Relaxed structures from a DFT study of MoO2Br adsorbed on Mo(321)

They can include metastable forms and reference structures, such as a clean host or a free molecule. Learned potentials proposed many of the starting structures, and made any amorphous part.

A slab (BrMo67O2), relaxed in rev-vdW-DF2 with the first 30 atoms held:
70
Lattice="9.9571 0 0 -1.9914 11.1768 0 0 0 22.5" pbc="T T F"
Mo 0 0 6
Mo 7.966 1.863 6
Mo 5.974 3.726 6
Mo 3.983 5.588 6
Mo 1.991 7.451 6
Mo 0 9.314 6
Mo 2.987 0.532 6.841
Mo 0.996 2.395 6.841
Mo 8.961 4.258 6.841
Mo 6.97 6.121 6.841
Mo 4.978 7.983 6.841
Mo 2.987 9.846 6.841
Mo 5.974 1.065 7.683
Mo 3.983 2.927 7.683
Mo 1.991 4.79 7.683
Mo 0 6.653 7.683
Mo 7.966 8.516 7.683
Mo 5.974 10.379 7.683
Mo 8.961 1.597 8.525
Mo 6.97 3.46 8.525
Mo 4.978 5.322 8.525
Mo 2.987 7.185 8.525
Mo 0.996 9.048 8.525
Mo -0.996 10.911 8.525
Mo 3.983 0.266 9.366
Mo 1.991 2.129 9.366
Mo 0 3.992 9.366
Mo 7.966 5.854 9.366
Mo 5.974 7.717 9.366
Mo 3.983 9.58 9.366
Mo 6.992 0.791 10.225
Mo 4.99 2.651 10.19
Mo 3.006 4.527 10.213
Mo 1.014 6.387 10.206
Mo -0.979 8.252 10.205
Mo 6.984 10.113 10.219
Mo 0.042 1.319 11.09
Mo 8.014 3.164 11.074
Mo 6.006 5.021 11.065
Mo 4.026 6.885 11.054
Mo 2.022 8.757 11.067
Mo 0.035 10.638 11.08
Mo 3.012 1.861 11.862
Mo 1.049 3.713 11.906
Mo -0.962 5.598 11.885
Mo 6.992 7.413 11.9
Mo 5.003 9.287 11.913
Mo 3.013 11.166 11.915
Mo 5.98 2.362 12.746
Mo 8.011 9.751 12.747
Mo 8.021 0.436 12.837
Mo 3.982 4.221 12.769
Mo 2.018 6.138 12.764
Mo 0.017 7.952 12.756
Mo 9.029 3.072 13.515
Mo 6.939 4.794 13.529
Mo 4.939 6.674 13.484
Mo 2.93 8.506 13.498
Mo 0.948 10.436 13.481
Mo 0.961 1.037 13.569
Mo 2.064 3.426 14.224
Mo -0.037 5.366 14.227
Mo 7.899 7.171 14.235
Mo 5.906 8.972 14.254
Mo 3.898 10.788 14.314
Mo 3.921 1.6 14.362
O 9.055 1.297 14.55
Mo 7.052 1.799 14.937
O 5.308 1.167 15.726
Br 8.082 4.147 16.118

A slab (BrMo67O2), relaxed in rev-vdW-DF2 with the first 30 atoms held:
70
Lattice="9.9571 0 0 -1.9914 11.1768 0 0 0 22.5" pbc="T T F"
Mo 0 0 6
Mo 7.966 1.863 6
Mo 5.974 3.726 6
Mo 3.983 5.588 6
Mo 1.991 7.451 6
Mo 0 9.314 6
Mo 2.987 0.532 6.841
Mo 0.996 2.395 6.841
Mo 8.961 4.258 6.841
Mo 6.97 6.121 6.841
Mo 4.978 7.983 6.841
Mo 2.987 9.846 6.841
Mo 5.974 1.065 7.683
Mo 3.983 2.927 7.683
Mo 1.991 4.79 7.683
Mo 0 6.653 7.683
Mo 7.966 8.516 7.683
Mo 5.974 10.379 7.683
Mo 8.961 1.597 8.525
Mo 6.97 3.46 8.525
Mo 4.978 5.322 8.525
Mo 2.987 7.185 8.525
Mo 0.996 9.048 8.525
Mo -0.996 10.911 8.525
Mo 3.983 0.266 9.366
Mo 1.991 2.129 9.366
Mo 0 3.992 9.366
Mo 7.966 5.854 9.366
Mo 5.974 7.717 9.366
Mo 3.983 9.58 9.366
Mo 6.989 0.794 10.222
Mo 4.987 2.65 10.182
Mo 3.008 4.53 10.214
Mo 1.013 6.391 10.203
Mo -0.98 8.254 10.209
Mo 6.986 10.107 10.217
Mo 0.043 1.307 11.082
Mo 8.01 3.178 11.064
Mo 6.013 5.012 11.073
Mo 4.028 6.891 11.061
Mo 2.027 8.758 11.069
Mo 0.033 10.64 11.087
Mo 3.013 1.863 11.87
Mo 1.054 3.706 11.888
Mo -0.958 5.6 11.888
Mo 6.995 7.399 11.914
Mo 5.009 9.288 11.91
Mo 3.012 11.164 11.919
Mo 5.99 2.369 12.738
Mo 3.994 4.226 12.748
Mo 8.022 0.44 12.802
Mo 2.007 6.123 12.758
Mo 0.012 7.974 12.759
Mo 7.993 9.763 12.759
Mo 9.033 3.103 13.493
Mo 4.936 6.673 13.479
Mo 2.933 8.505 13.491
Mo 0.95 10.442 13.483
Mo 0.929 1.048 13.582
Mo 6.946 4.77 13.627
Mo 2.031 3.427 14.222
Mo 0.015 5.361 14.234
Mo 7.949 7.13 14.236
Mo 5.91 8.987 14.247
Mo 3.949 10.835 14.303
Mo 3.892 1.601 14.355
O 8.953 1.348 14.561
Mo 7.02 1.98 14.968
O 5.298 1.141 15.69
Br 6.445 4.241 16.209

A slab (BrMo67O2), relaxed in rev-vdW-DF2 with the first 30 atoms held:
70
Lattice="9.9571 0 0 -1.9914 11.1768 0 0 0 22.5" pbc="T T F"
Mo 0 0 6
Mo 7.966 1.863 6
Mo 5.974 3.726 6
Mo 3.983 5.588 6
Mo 1.991 7.451 6
Mo 0 9.314 6
Mo 2.987 0.532 6.841
Mo 0.996 2.395 6.841
Mo 8.961 4.258 6.841
Mo 6.97 6.121 6.841
Mo 4.978 7.983 6.841
Mo 2.987 9.846 6.841
Mo 5.974 1.065 7.683
Mo 3.983 2.927 7.683
Mo 1.991 4.79 7.683
Mo 0 6.653 7.683
Mo 7.966 8.516 7.683
Mo 5.974 10.379 7.683
Mo 8.961 1.597 8.525
Mo 6.97 3.46 8.525
Mo 4.978 5.322 8.525
Mo 2.987 7.185 8.525
Mo 0.996 9.048 8.525
Mo -0.996 10.911 8.525
Mo 3.983 0.266 9.366
Mo 1.991 2.129 9.366
Mo 0 3.992 9.366
Mo 7.966 5.854 9.366
Mo 5.974 7.717 9.366
Mo 3.983 9.58 9.366
Mo 6.988 0.779 10.193
Mo 4.973 2.662 10.194
Mo 3.005 4.521 10.234
Mo 1.028 6.392 10.22
Mo -0.972 8.255 10.202
Mo 6.985 10.11 10.207
Mo 0.027 1.318 11.065
Mo 8.009 3.176 11.065
Mo 6.011 5.027 11.061
Mo 4.029 6.87 11.101
Mo 2.047 8.754 11.074
Mo 0.038 10.619 11.064
Mo 2.983 1.868 11.894
Mo 1.009 3.733 11.863
Mo -0.932 5.594 11.872
Mo 7.01 7.433 11.913
Mo 5.011 9.296 11.893
Mo 2.982 11.142 11.935
Mo 5.964 2.328 12.655
Mo 7.982 9.84 12.747
Mo 7.977 0.499 12.761
Mo 2.027 6.104 12.776
Mo 0.028 7.968 12.764
Mo 3.983 4.191 12.884
Mo 0.951 1.102 13.464
Mo 8.908 2.936 13.525
Mo 7.013 4.825 13.5
Mo 2.992 8.524 13.507
Mo 0.945 10.379 13.48
Mo 4.975 6.744 13.571
Mo -0.052 5.311 14.211
Mo 8.02 7.216 14.231
Mo 5.966 9.037 14.235
Mo 1.823 3.442 14.327
Mo 4.037 10.934 14.303
Mo 3.802 1.516 14.372
O 5.238 4.972 14.628
Mo 5.753 3.017 14.997
O 5.52 1.106 15.651
Br 3.168 3.037 16.519

A slab (BrMo67O2), relaxed in rev-vdW-DF2 with the first 30 atoms held:
70
Lattice="9.9571 0 0 -1.9914 11.1768 0 0 0 22.5" pbc="T T F"
Mo 0 0 6
Mo 7.966 1.863 6
Mo 5.974 3.726 6
Mo 3.983 5.588 6
Mo 1.991 7.451 6
Mo 0 9.314 6
Mo 2.987 0.532 6.841
Mo 0.996 2.395 6.841
Mo 8.961 4.258 6.841
Mo 6.97 6.121 6.841
Mo 4.978 7.983 6.841
Mo 2.987 9.846 6.841
Mo 5.974 1.065 7.683
Mo 3.983 2.927 7.683
Mo 1.991 4.79 7.683
Mo 0 6.653 7.683
Mo 7.966 8.516 7.683
Mo 5.974 10.379 7.683
Mo 8.961 1.597 8.525
Mo 6.97 3.46 8.525
Mo 4.978 5.322 8.525
Mo 2.987 7.185 8.525
Mo 0.996 9.048 8.525
Mo -0.996 10.911 8.525
Mo 3.983 0.266 9.366
Mo 1.991 2.129 9.366
Mo 0 3.992 9.366
Mo 7.966 5.854 9.366
Mo 5.974 7.717 9.366
Mo 3.983 9.58 9.366
Mo 6.99 0.796 10.208
Mo 5.001 2.661 10.217
Mo 2.999 4.521 10.228
Mo 1.005 6.375 10.173
Mo -0.978 8.251 10.222
Mo 6.99 10.108 10.212
Mo 0.044 1.304 11.064
Mo 8.001 3.187 11.08
Mo 6.005 5.036 11.09
Mo 4.014 6.915 11.067
Mo 2.035 8.755 11.063
Mo 0.046 10.632 11.065
Mo 3.034 1.835 11.891
Mo 1.008 3.699 11.913
Mo -0.985 5.597 11.875
Mo 7.024 7.426 11.892
Mo 5.027 9.286 11.918
Mo 3.038 11.153 11.909
Mo 1.977 6.139 12.71
Mo 0.038 7.998 12.723
Mo 7.997 0.519 12.751
Mo 5.988 2.398 12.772
Mo 3.994 4.242 12.817
Mo 7.987 9.821 12.781
Mo 0.96 1.061 13.489
Mo 8.944 2.955 13.479
Mo 6.99 4.742 13.548
Mo 4.966 6.636 13.531
Mo 0.972 10.417 13.484
Mo 2.983 8.595 13.643
Mo 3.952 1.573 14.239
Mo 8.01 7.145 14.218
Mo 5.982 9.104 14.226
Mo 4.009 10.938 14.236
Mo 2.025 3.348 14.274
Mo 0.025 5.361 14.311
Mo 2.665 6.131 15.1
O 2.676 7.905 15.527
O 1.456 4.697 15.698
Br 6.275 5.992 15.894
